Relaxed structures from a DFT study of these cases:
- an N dangling bond (backed by three Ga) with added H near the interface of Al2O3 on GaN(0001)
- an N dangling bond (backed by three Ga) near the interface of Al2O3 on GaN(0001)

They can include metastable forms and reference structures, such as a clean host or a free molecule. Learned potentials proposed many of the starting structures, and made any amorphous part.

A periodic cell (Al52Ga75H3N75O79, charge +3), relaxed in r2SCAN:
284
Lattice="11.4785 0 0 -0.4415 11.47 0 -0.3313 -0.3754 23.6772" pbc="T T T"
N 5.591 3.233 0.012
N 0.789 10.079 0.044
N 8.732 2.453 0.125
N 2.521 3.997 0.07
N 10.944 4.78 0.114
N 7.855 5.488 0.059
N 0.33 1.68 0.189
N 4.744 6.256 0.179
N 6.96 8.541 0.168
N 3.9 9.355 0.19
N 1.679 7.055 0.251
N 10.035 7.826 0.303
N 9.147 10.885 0.296
N 6.525 0.168 0.461
Ga 5.149 1.47 0.625
Ga 2.152 2.19 0.685
Ga 7.349 3.73 0.676
Ga 4.297 4.465 0.744
Ga 2.538 10.617 0.73
Ga 10.474 3.007 0.757
Ga 1.216 5.235 0.781
Ga 9.573 5.998 0.797
Ga 6.547 6.739 0.773
Ga 3.473 7.566 0.809
Ga 0.336 8.35 0.824
Ga 5.661 9.814 0.813
Ga 10.964 11.329 0.789
Ga 8.297 0.726 0.851
Ga 8.679 9.08 0.884
N 5.19 1.431 2.688
N 2.113 2.191 2.668
N 10.508 2.964 2.719
N 7.402 3.721 2.689
N 4.306 4.479 2.717
N 1.23 5.251 2.735
N 6.532 6.773 2.741
N 2.542 10.608 2.708
N 10.961 11.364 2.741
N 8.305 0.684 2.81
N 9.617 6.004 2.756
N 3.435 7.55 2.755
N 0.357 8.318 2.768
N 8.728 9.079 2.816
N 5.649 9.832 2.788
Ga 3.421 0.918 3.331
Ga 5.647 3.214 3.325
Ga 6.519 0.166 3.36
Ga 0.357 1.685 3.353
Ga 8.742 2.482 3.371
Ga 2.547 3.962 3.353
Ga 10.95 4.738 3.382
Ga 7.851 5.489 3.36
Ga 4.764 6.261 3.354
Ga 1.673 7.027 3.387
Ga 10.067 7.788 3.386
Ga 6.969 8.546 3.404
Ga 3.862 9.338 3.368
Ga 0.798 10.096 3.396
Ga 9.198 10.865 3.399
N 6.523 0.167 5.32
N 3.428 0.924 5.298
N 0.351 1.681 5.316
N 8.745 2.458 5.331
N 5.646 3.209 5.294
N 2.54 3.971 5.316
N 10.945 4.736 5.339
N 7.852 5.504 5.315
N 4.76 6.276 5.31
N 1.664 7.029 5.339
N 10.065 7.795 5.34
N 3.869 9.343 5.324
N 0.787 10.093 5.344
N 6.97 8.575 5.351
N 9.19 10.868 5.351
Ga 5.187 1.434 5.946
Ga 4.31 4.489 5.925
Ga -0.082 -0.092 5.995
Ga 8.293 0.67 5.964
Ga 2.103 2.192 5.975
Ga 10.516 2.954 5.983
Ga 7.41 3.728 5.953
Ga 1.224 5.25 5.991
Ga 9.614 6.014 5.97
Ga 6.529 6.78 5.952
Ga 3.429 7.552 5.952
Ga 0.345 8.31 5.99
Ga 8.75 9.079 5.976
Ga 5.635 9.856 5.959
Ga 2.543 10.617 5.974
N -0.068 -0.11 7.949
N 8.3 0.653 7.914
N 5.181 1.433 7.891
N 2.102 2.184 7.933
N 10.525 2.936 7.94
N 7.421 3.722 7.9
N 4.319 4.495 7.866
N 9.613 6.006 7.916
N 6.547 6.799 7.892
N 3.43 7.558 7.896
N 0.352 8.298 7.94
N 8.77 9.077 7.925
N 5.637 9.866 7.904
N 2.537 10.614 7.92
N 1.222 5.245 7.957
Ga 8.748 2.435 8.549
Ga 5.643 3.217 8.508
Ga 4.775 6.283 8.495
Ga 6.986 8.597 8.525
Ga 3.868 9.344 8.545
Ga 6.521 0.184 8.557
Ga 3.429 0.913 8.591
Ga 0.357 1.652 8.644
Ga 2.578 3.962 8.552
Ga 10.912 4.732 8.592
Ga 7.852 5.513 8.568
Ga 1.682 7.038 8.586
Ga 10.074 7.769 8.599
Ga 0.794 10.064 8.626
Ga 9.204 10.862 8.588
N 5.637 3.243 10.424
N 4.787 6.309 10.409
N 6.991 8.659 10.447
N 6.495 0.239 10.495
N 3.404 0.912 10.535
N 8.747 2.436 10.481
N 2.606 3.964 10.502
N 7.819 5.524 10.519
N 10.072 7.74 10.541
N 3.855 9.364 10.474
N 9.226 10.875 10.528
N 0.352 1.623 10.626
N 10.878 4.733 10.554
N 1.702 7.019 10.556
N 0.804 10.004 10.58
Ga 1.226 5.208 11.019
Ga 7.395 3.712 11.06
Ga 4.378 4.546 11.082
Ga 6.511 6.859 11.091
Ga 3.488 7.58 11.1
Ga 8.774 9.102 11.115
Ga 5.629 9.915 11.079
Ga 8.281 0.661 11.183
Ga 5.149 1.511 11.174
Ga 2.127 2.204 11.221
Ga 10.481 2.921 11.165
Ga 2.537 10.601 11.226
Ga 9.538 6.012 11.302
Ga 0.339 8.227 11.278
Ga -0.505 11.266 11.327
H 8.307 0.562 12.719
O 1.105 5.031 12.838
O 6.595 7.395 12.836
O 4.798 1.928 12.933
O 7.324 3.35 12.866
O 4.796 4.777 12.905
O 3.898 7.507 12.884
O 9.083 8.957 12.927
O 5.326 10.01 12.877
O 1.838 2.452 13.04
O 10.398 3.004 13.082
O 9.04 6.124 13.136
O -0.245 10.71 13.105
O 2.55 10.818 13.086
O 0.23 7.843 13.158
Al 8.15 7.67 13.689
Al 5.61 3.299 13.751
Al 0.512 3.598 13.806
Al 5.302 8.399 13.824
Al 8.728 2.907 13.901
Al 4.051 6.064 13.916
Al 0.854 6.381 13.954
Al 4.151 10.915 13.955
Al 10.574 9.195 14.101
Al 1.137 11.118 14.337
Al 2.843 2.385 14.527
O 8.665 1.318 14.727
O 2.453 6.186 14.749
O -0.27 5.225 14.834
Al 9.356 5.734 14.927
O 6.968 8.632 14.854
O 5.552 0.483 15.004
O 4.127 3.587 14.975
O 4.259 9.436 14.976
O 5.093 6.865 15.061
O 9.645 7.625 15.099
O 3.074 0.715 15.187
O 0.438 0.763 15.22
O 6.673 2.978 15.213
O 8.983 4.022 15.19
O 0.702 9.584 15.23
O 9.444 10.252 15.224
Al 10.158 0.509 15.386
O 1.373 3.133 15.351
Al 7.04 1.175 15.593
O 7.543 5.956 15.65
Al 7.959 9.652 15.949
Al 6.507 7.328 16.136
Al 7.459 4.234 16.28
Al 4.518 0.845 16.498
Al 2.454 6.517 16.49
Al -0.121 5.124 16.645
O 7.262 11.109 16.567
Al 0.627 2.011 16.651
Al 4.323 3.967 16.707
Al 4.088 9.18 16.669
O 10.316 1.522 16.822
O 0.748 6.617 16.811
O 2.627 8.225 16.849
Al 0.962 9.007 16.884
O 9.75 5.833 16.97
Al 9.603 7.615 17.032
O 7.961 8.28 17.087
O 6.152 1.457 17.205
O 3.799 2.367 17.251
O 5.903 4.537 17.335
O 3.195 5.207 17.408
O 5.335 8.065 17.356
O 10.741 8.907 17.441
O 0.08 3.625 17.521
O 3.985 10.77 17.471
O 8.486 3.839 17.776
Al 9.501 2.455 18.044
Al 7.125 0.367 18.085
O 1.52 1.416 18.139
O 1.538 9.83 18.466
Al 9.049 5.368 18.707
O 8.471 1.182 18.779
Al 3.239 2.299 18.922
O 9.676 7.213 19.018
Al 5.066 7.68 19.065
Al 10.262 9.324 19.114
Al 1.526 -0.038 19.195
Al 5.873 4.639 19.153
O 5.897 10.797 19.265
O -0.64 11.039 19.293
Al 0.3 3.476 19.385
O 2.134 3.675 19.393
Al 2.909 5.327 19.371
O 4.634 6.009 19.416
O 1.639 6.64 19.44
O 3.739 8.81 19.447
O 8.676 10.129 19.398
Al 4.086 10.653 19.371
O 10.543 2.211 19.486
O 10.677 4.955 19.497
O 3.38 0.602 19.608
O 4.8 3.265 19.643
Al 9.855 0.508 19.691
O 7.505 5.202 19.706
Al 1.929 8.444 19.653
Al -0.221 6.675 19.839
Al 7.099 9.693 19.887
O 6.488 8.095 19.951
O 0.091 8.513 20.095
O 1.566 -0.29 21.14
O 0.517 3.603 21.321
O 3.024 5.151 21.309
O 3.96 10.62 21.33
O 9.319 0.637 21.429
O 6.705 2.082 21.373
Al 5.207 2.941 21.48
O 2.025 8.631 21.482
O 3.415 2.286 21.573
O 8.935 3.847 21.59
O 5.782 4.753 21.559
Al 7.577 5.118 21.625
O 10.776 6.325 21.582
Al 3.158 0.452 21.652
O 8.002 6.902 21.747
O 7.228 9.747 21.661
Al 2.224 3.639 21.834
O 4.823 7.633 21.763
O 10.014 9.263 21.773
Al 0.462 9.581 21.756
Al 8.333 2.123 21.901
Al 10.589 4.517 21.885
Al 6.618 8.062 21.882
Al 4.464 5.892 21.981
Al 3.657 8.999 21.994
Al 9.61 7.526 22.145
Al 8.745 10.477 22.142
H -0.024 1.283 22.844
H 1.347 6.712 22.907
N 3.082 0.502 23.653

A periodic cell (Al52Ga75H3N75O79, charge -1), relaxed in HSE06:
284
Lattice="11.4785 0 0 -0.4415 11.47 0 -0.3313 -0.3754 23.6772" pbc="T T T"
N 7.863 5.497 0.048
N 0.798 10.093 0.047
N 8.749 2.46 0.121
N 2.53 4.007 0.085
N 10.963 4.789 0.139
N 0.344 1.692 0.207
N 4.747 6.269 0.179
N 6.964 8.55 0.158
N 3.905 9.367 0.198
N 6.549 0.171 0.296
N 1.689 7.066 0.267
N 10.049 7.835 0.293
N 9.165 10.891 0.298
Ga 5.225 1.43 0.633
Ga 2.174 2.191 0.708
Ga 7.358 3.731 0.673
Ga 2.556 10.634 0.747
Ga 8.239 0.713 0.832
Ga 10.474 3.005 0.779
Ga 4.322 4.463 0.753
Ga 1.233 5.246 0.811
Ga 9.577 6.007 0.803
Ga 6.558 6.759 0.775
Ga 3.49 7.587 0.828
Ga 0.345 8.363 0.836
Ga 5.691 9.9 0.802
Ga 10.964 11.341 0.807
Ga 8.679 9.091 0.884
N 5.171 1.463 2.686
N 2.112 2.207 2.681
N 10.508 2.979 2.732
N 7.398 3.731 2.681
N 4.309 4.497 2.718
N 6.535 6.785 2.739
N 2.544 10.627 2.717
N 8.314 0.7 2.799
N 1.232 5.267 2.753
N 9.616 6.018 2.758
N 3.437 7.564 2.767
N 0.357 8.334 2.775
N 8.727 9.092 2.812
N 5.647 9.836 2.782
N 10.963 11.377 2.752
Ga 6.511 0.188 3.311
Ga 3.44 0.944 3.344
Ga 5.64 3.214 3.332
Ga 0.357 1.701 3.36
Ga 8.73 2.482 3.369
Ga 2.554 3.978 3.361
Ga 10.945 4.753 3.387
Ga 7.842 5.497 3.358
Ga 4.766 6.277 3.357
Ga 1.676 7.048 3.396
Ga 10.059 7.808 3.389
Ga 6.955 8.572 3.403
Ga 3.879 9.361 3.371
Ga 0.803 10.116 3.403
Ga 9.182 10.89 3.396
N 6.521 0.183 5.302
N 3.422 0.937 5.313
N 0.35 1.694 5.324
N 8.744 2.475 5.335
N 5.646 3.23 5.303
N 2.543 3.984 5.325
N 10.947 4.75 5.346
N 7.853 5.518 5.316
N 4.761 6.291 5.317
N 1.667 7.042 5.348
N 10.067 7.807 5.344
N 3.865 9.356 5.332
N 6.973 8.585 5.355
N 0.787 10.105 5.352
N 9.191 10.879 5.354
Ga 8.286 0.68 5.945
Ga 5.193 1.444 5.934
Ga 7.409 3.739 5.95
Ga 4.318 4.5 5.926
Ga 6.534 6.796 5.948
Ga 5.639 9.876 5.942
Ga -0.085 -0.084 5.991
Ga 2.107 2.201 5.974
Ga 10.511 2.963 5.977
Ga 1.228 5.261 5.987
Ga 9.613 6.024 5.963
Ga 3.436 7.569 5.951
Ga 0.347 8.322 5.986
Ga 8.749 9.092 5.971
Ga 2.548 10.63 5.974
N 8.295 0.67 7.91
N 5.177 1.451 7.892
N 2.098 2.201 7.94
N 10.522 2.952 7.943
N 7.416 3.741 7.904
N 4.313 4.512 7.874
N 9.61 6.021 7.918
N 6.543 6.813 7.897
N 3.428 7.573 7.905
N 0.35 8.313 7.944
N 8.768 9.089 7.926
N 5.634 9.882 7.901
N 2.535 10.629 7.928
N -0.07 -0.095 7.952
N 1.219 5.26 7.963
Ga 6.514 0.202 8.543
Ga 8.738 2.452 8.531
Ga 5.636 3.233 8.497
Ga 2.572 3.979 8.542
Ga 4.771 6.299 8.487
Ga 6.979 8.618 8.507
Ga 3.868 9.365 8.533
Ga 3.426 0.933 8.578
Ga 0.352 1.67 8.627
Ga 10.906 4.748 8.576
Ga 7.845 5.528 8.554
Ga 1.679 7.056 8.573
Ga 10.068 7.788 8.582
Ga 0.793 10.084 8.611
Ga 9.195 10.881 8.569
N 5.631 3.258 10.426
N 4.785 6.32 10.413
N 6.991 8.67 10.443
N 6.489 0.249 10.496
N 3.399 0.929 10.538
N 8.741 2.458 10.471
N 2.6 3.978 10.506
N 7.816 5.535 10.519
N 10.073 7.753 10.539
N 3.855 9.378 10.478
N 9.22 10.887 10.521
N 0.347 1.638 10.628
N 10.876 4.745 10.553
N 1.7 7.03 10.561
N 0.806 10.019 10.579
Ga 7.391 3.72 11.045
Ga 1.223 5.218 11.003
Ga 10.473 2.93 11.139
Ga 4.378 4.557 11.069
Ga 6.515 6.874 11.064
Ga 3.493 7.589 11.079
Ga 8.776 9.111 11.085
Ga 5.633 9.925 11.056
Ga 8.283 0.674 11.159
Ga 5.151 1.523 11.159
Ga 2.125 2.217 11.204
Ga 2.542 10.616 11.206
Ga 9.535 6.022 11.271
Ga 0.341 8.237 11.252
Ga -0.508 11.27 11.291
H 8.324 0.639 12.699
O 1.089 5.033 12.835
O 6.593 7.394 12.827
O 4.808 1.932 12.931
O 7.311 3.376 12.87
O 4.754 4.772 12.921
O 3.889 7.511 12.88
O 9.082 8.964 12.916
O 5.333 9.997 12.874
O 1.838 2.466 13.046
O 10.388 3.007 13.077
O 9.037 6.138 13.134
O -0.242 10.708 13.088
O 2.559 10.84 13.096
O 0.229 7.854 13.164
Al 5.596 3.301 13.744
Al 8.15 7.677 13.66
Al 0.501 3.593 13.787
Al 5.303 8.384 13.803
Al 8.714 2.905 13.882
Al 4.03 6.078 13.911
Al 0.832 6.378 13.942
Al 4.168 10.889 13.939
Al 10.573 9.207 14.067
Al 1.127 11.144 14.308
Al 2.824 2.404 14.541
O 8.642 1.331 14.741
O -0.294 5.233 14.825
O 2.429 6.201 14.752
O 6.972 8.623 14.845
Al 9.333 5.741 14.919
O 5.518 0.476 15.012
O 4.117 3.577 15.006
O 5.09 6.865 15.047
O 4.26 9.42 14.974
O 9.641 7.629 15.1
O 0.404 0.791 15.161
O 3.026 0.752 15.227
O 6.651 2.976 15.222
O 8.965 4.023 15.175
O 0.703 9.634 15.235
O 9.441 10.251 15.207
Al 10.134 0.508 15.36
O 1.341 3.149 15.356
Al 7.014 1.171 15.588
O 7.522 5.943 15.657
Al 7.967 9.637 15.935
Al 6.502 7.325 16.119
Al 7.458 4.222 16.291
Al 4.49 0.842 16.508
Al 2.418 6.492 16.504
O 7.253 11.091 16.541
Al 0.611 1.972 16.633
Al -0.165 5.064 16.631
Al 4.344 3.955 16.736
Al 4.066 9.158 16.665
O 10.313 1.453 16.824
O 2.577 8.22 16.826
O 9.725 5.825 16.946
O 0.743 6.496 16.883
Al 0.97 9.102 16.891
Al 9.615 7.607 17.03
O 7.966 8.272 17.072
O 6.147 1.427 17.203
O 3.813 2.366 17.301
O 5.323 8.05 17.34
O 5.922 4.513 17.375
O 3.228 5.215 17.402
O 10.761 8.903 17.435
O -0.015 3.554 17.503
O 3.971 10.752 17.456
O 8.508 3.822 17.766
Al 9.557 2.458 18.026
Al 7.147 0.351 18.071
O 1.476 1.382 18.101
O 1.542 9.856 18.472
O 8.494 1.18 18.742
Al 9.061 5.356 18.699
Al 3.327 2.339 19.003
O 9.691 7.209 18.987
Al 5.063 7.682 19.061
Al 10.273 9.32 19.119
Al 1.528 -0.013 19.205
Al 5.893 4.646 19.213
O 5.904 10.782 19.243
O 2.131 3.679 19.344
O 8.675 10.121 19.328
O -0.637 11.029 19.32
Al 0.307 3.471 19.384
O 10.714 4.966 19.43
Al 2.927 5.322 19.381
O 4.641 6.015 19.405
O 3.731 8.808 19.393
Al 4.079 10.651 19.366
O 10.554 2.202 19.5
O 1.67 6.645 19.455
O 3.382 0.613 19.579
Al 9.849 0.503 19.686
O 4.8 3.294 19.679
O 7.54 5.2 19.705
Al 1.935 8.45 19.657
Al -0.202 6.668 19.813
O 6.487 8.091 19.932
Al 7.115 9.678 19.87
O 0.105 8.497 20.071
O 1.575 -0.274 21.135
O 6.765 2.201 21.302
O 0.539 3.639 21.31
O 3.047 5.139 21.304
O 3.933 10.612 21.283
O 9.308 0.63 21.412
O 3.4 2.289 21.538
O 5.8 4.806 21.529
O 2.032 8.654 21.472
Al 5.248 2.964 21.585
O 8.982 3.87 21.595
O 10.776 6.322 21.552
O 7.281 9.719 21.621
Al 3.162 0.456 21.689
Al 7.605 5.123 21.661
O 8.022 6.914 21.726
O 4.82 7.654 21.743
O 10.034 9.273 21.742
Al 0.475 9.604 21.779
Al 8.348 2.142 21.919
Al 2.237 3.647 21.874
Al 10.615 4.528 21.939
Al 6.631 8.068 21.903
Al 4.472 5.911 21.998
Al 3.66 9.02 22.028
Al 9.624 7.534 22.145
Al 8.753 10.484 22.164
H -0.011 1.293 22.866
H 1.356 6.719 22.926
N 5.262 2.87 23.645
N 3.093 0.515 23.651

A periodic cell (Al52Ga75H3N75O79, charge +1), relaxed in HSE06:
284
Lattice="11.4785 0 0 -0.4415 11.47 0 -0.3313 -0.3754 23.6772" pbc="T T T"
N 7.855 5.506 0.046
N 0.784 10.092 0.038
N 8.731 2.462 0.12
N 2.519 4.011 0.07
N 10.946 4.792 0.118
N 0.325 1.691 0.191
N 4.742 6.275 0.169
N 6.955 8.565 0.166
N 3.899 9.372 0.187
N 1.675 7.068 0.251
N 10.034 7.84 0.294
N 9.139 10.899 0.289
N 6.503 0.2 0.525
Ga 5.118 1.52 0.602
Ga 2.143 2.205 0.689
Ga 7.352 3.748 0.67
Ga 4.297 4.485 0.742
Ga 2.535 10.628 0.732
Ga 10.474 3.02 0.766
Ga 1.217 5.247 0.792
Ga 9.573 6.009 0.799
Ga 6.548 6.751 0.772
Ga 3.47 7.575 0.813
Ga 0.335 8.36 0.83
Ga 5.648 9.806 0.844
Ga 10.962 11.341 0.796
Ga 8.319 0.75 0.875
Ga 8.681 9.089 0.89
N 5.211 1.423 2.661
N 2.122 2.198 2.664
N 10.512 2.974 2.719
N 7.409 3.73 2.675
N 4.312 4.484 2.707
N 1.233 5.26 2.736
N 6.534 6.782 2.732
N 2.543 10.614 2.701
N 10.961 11.373 2.738
N 8.308 0.692 2.817
N 9.619 6.014 2.751
N 3.437 7.557 2.752
N 0.357 8.327 2.766
N 8.728 9.089 2.813
N 5.65 9.84 2.798
Ga 3.417 0.917 3.329
Ga 5.66 3.233 3.32
Ga 6.53 0.166 3.384
Ga 0.358 1.695 3.358
Ga 8.745 2.5 3.379
Ga 2.551 3.974 3.356
Ga 10.95 4.752 3.386
Ga 7.851 5.503 3.36
Ga 4.766 6.272 3.357
Ga 1.673 7.038 3.392
Ga 10.066 7.798 3.392
Ga 6.97 8.551 3.416
Ga 3.857 9.343 3.378
Ga 0.796 10.105 3.401
Ga 9.201 10.872 3.412
N 6.529 0.173 5.324
N 3.439 0.929 5.287
N 0.358 1.686 5.313
N 8.751 2.464 5.329
N 5.652 3.211 5.279
N 2.547 3.977 5.312
N 10.951 4.743 5.337
N 7.856 5.51 5.31
N 4.766 6.282 5.307
N 1.671 7.036 5.338
N 10.071 7.801 5.34
N 3.874 9.348 5.324
N 0.793 10.1 5.342
N 6.975 8.58 5.354
N 9.196 10.874 5.355
Ga 4.317 4.494 5.921
Ga -0.074 -0.089 5.998
Ga 8.303 0.675 5.971
Ga 5.195 1.44 5.952
Ga 2.112 2.199 5.971
Ga 10.524 2.959 5.982
Ga 7.416 3.733 5.951
Ga 1.231 5.255 5.988
Ga 9.62 6.017 5.968
Ga 6.537 6.784 5.954
Ga 3.437 7.555 5.954
Ga 0.353 8.314 5.99
Ga 8.757 9.082 5.982
Ga 5.642 9.858 5.967
Ga 2.551 10.621 5.974
N -0.064 -0.101 7.949
N 8.303 0.664 7.916
N 5.184 1.444 7.89
N 2.107 2.193 7.926
N 10.529 2.946 7.938
N 7.422 3.732 7.895
N 4.323 4.503 7.861
N 9.617 6.014 7.914
N 6.549 6.807 7.893
N 3.435 7.567 7.898
N 0.357 8.307 7.939
N 8.774 9.085 7.926
N 5.641 9.875 7.906
N 2.543 10.624 7.918
N 1.226 5.253 7.955
Ga 8.748 2.449 8.54
Ga 5.643 3.23 8.504
Ga 2.579 3.972 8.542
Ga 4.777 6.293 8.489
Ga 6.987 8.609 8.519
Ga 3.871 9.357 8.541
Ga 6.521 0.196 8.557
Ga 3.43 0.926 8.586
Ga 0.359 1.664 8.632
Ga 10.914 4.743 8.581
Ga 7.853 5.524 8.559
Ga 1.685 7.049 8.577
Ga 10.076 7.781 8.588
Ga 0.798 10.076 8.616
Ga 9.205 10.874 8.582
N 5.639 3.253 10.423
N 4.791 6.316 10.408
N 6.998 8.664 10.445
N 6.496 0.246 10.499
N 3.405 0.924 10.535
N 8.748 2.454 10.472
N 2.608 3.974 10.5
N 7.822 5.53 10.515
N 10.078 7.75 10.537
N 3.86 9.373 10.476
N 9.227 10.883 10.524
N 0.354 1.634 10.623
N 10.883 4.741 10.55
N 1.706 7.026 10.556
N 0.811 10.015 10.576
Ga 7.399 3.717 11.049
Ga 1.231 5.214 11.006
Ga 10.482 2.928 11.144
Ga 4.385 4.553 11.07
Ga 6.52 6.867 11.071
Ga 3.499 7.584 11.083
Ga 8.783 9.106 11.093
Ga 5.639 9.919 11.06
Ga 8.29 0.671 11.166
Ga 5.155 1.52 11.163
Ga 2.131 2.213 11.206
Ga 2.547 10.611 11.211
Ga 9.542 6.019 11.273
Ga 0.348 8.233 11.255
Ga -0.499 11.269 11.299
H 8.33 0.632 12.707
O 1.097 5.035 12.835
O 6.598 7.393 12.83
O 4.804 1.94 12.929
O 7.321 3.37 12.868
O 4.772 4.777 12.913
O 3.898 7.508 12.88
O 9.088 8.966 12.919
O 5.338 9.996 12.872
O 1.84 2.465 13.042
O 10.396 3.009 13.077
O 9.041 6.139 13.129
O -0.235 10.715 13.094
O 2.564 10.838 13.093
O 0.235 7.856 13.159
Al 5.604 3.306 13.739
Al 8.154 7.679 13.663
Al 0.509 3.597 13.787
Al 5.307 8.385 13.803
Al 8.725 2.908 13.885
Al 4.041 6.074 13.912
Al 0.843 6.383 13.94
Al 4.173 10.892 13.934
Al 10.58 9.212 14.068
Al 1.137 11.139 14.316
Al 2.835 2.404 14.53
O 8.657 1.334 14.744
O -0.286 5.24 14.827
O 2.439 6.201 14.751
O 6.975 8.627 14.846
Al 9.342 5.742 14.909
O 5.532 0.475 15.002
O 4.119 3.591 14.992
O 4.263 9.424 14.97
O 5.092 6.867 15.056
O 9.644 7.628 15.1
O 0.423 0.783 15.19
O 3.042 0.75 15.217
O 6.657 2.983 15.217
O 8.973 4.028 15.178
O 0.709 9.622 15.234
O 9.449 10.255 15.213
Al 10.148 0.511 15.371
O 1.351 3.149 15.354
Al 7.023 1.178 15.579
O 7.535 5.953 15.662
Al 7.968 9.647 15.931
Al 6.507 7.332 16.12
Al 7.462 4.231 16.281
Al 4.501 0.844 16.488
Al 2.432 6.501 16.497
O 7.258 11.1 16.546
Al 0.622 1.992 16.637
Al -0.15 5.087 16.629
Al 4.34 3.963 16.719
Al 4.075 9.167 16.657
O 10.326 1.475 16.832
O 2.597 8.223 16.843
O 0.751 6.531 16.869
Al 0.97 9.073 16.885
O 9.737 5.833 16.968
Al 9.612 7.615 17.013
O 7.97 8.287 17.078
O 6.146 1.44 17.192
O 3.81 2.369 17.274
O 5.33 8.064 17.349
O 5.915 4.527 17.359
O 3.221 5.216 17.413
O 10.759 8.9 17.439
O 0.012 3.584 17.515
O 3.972 10.761 17.458
O 8.498 3.831 17.772
Al 9.54 2.462 18.027
Al 7.138 0.364 18.062
O 1.508 1.416 18.133
O 1.541 9.851 18.472
Al 9.055 5.366 18.697
O 8.485 1.182 18.751
Al 3.257 2.32 18.944
O 9.687 7.225 19.009
Al 5.064 7.693 19.062
Al 10.259 9.312 19.113
Al 1.517 -0.022 19.199
Al 5.879 4.651 19.177
O 5.896 10.808 19.248
O -0.646 11.032 19.297
Al 0.296 3.479 19.383
O 2.124 3.687 19.369
Al 2.919 5.331 19.369
O 4.64 6.026 19.42
O 3.735 8.821 19.434
O 8.673 10.128 19.396
Al 4.08 10.661 19.353
O 10.546 2.208 19.497
O 10.689 4.964 19.473
O 1.654 6.652 19.459
O 3.378 0.61 19.603
Al 9.849 0.51 19.683
O 4.79 3.29 19.66
O 7.521 5.211 19.706
Al 1.929 8.455 19.653
Al -0.214 6.676 19.824
Al 7.093 9.711 19.888
O 6.478 8.119 19.952
O 0.095 8.516 20.094
O 1.562 -0.276 21.132
O 0.523 3.626 21.314
O 3.036 5.148 21.303
O 3.959 10.632 21.322
O 9.307 0.643 21.418
O 6.716 2.117 21.358
Al 5.217 2.962 21.513
O 5.791 4.782 21.542
O 2.026 8.657 21.476
Al 3.151 0.462 21.645
O 3.403 2.293 21.558
O 8.945 3.863 21.594
Al 7.586 5.136 21.64
O 10.766 6.33 21.567
O 7.999 6.928 21.74
O 7.219 9.77 21.659
Al 2.226 3.651 21.846
O 4.819 7.652 21.759
O 10.011 9.274 21.764
Al 0.461 9.596 21.758
Al 8.331 2.141 21.902
Al 10.594 4.528 21.902
Al 6.614 8.082 21.889
Al 4.468 5.907 21.979
Al 3.655 9.017 21.998
Al 9.61 7.536 22.143
Al 8.744 10.488 22.139
H -0.03 1.295 22.849
H 1.34 6.721 22.91
N 3.072 0.516 23.641
N 5.255 2.886 23.659
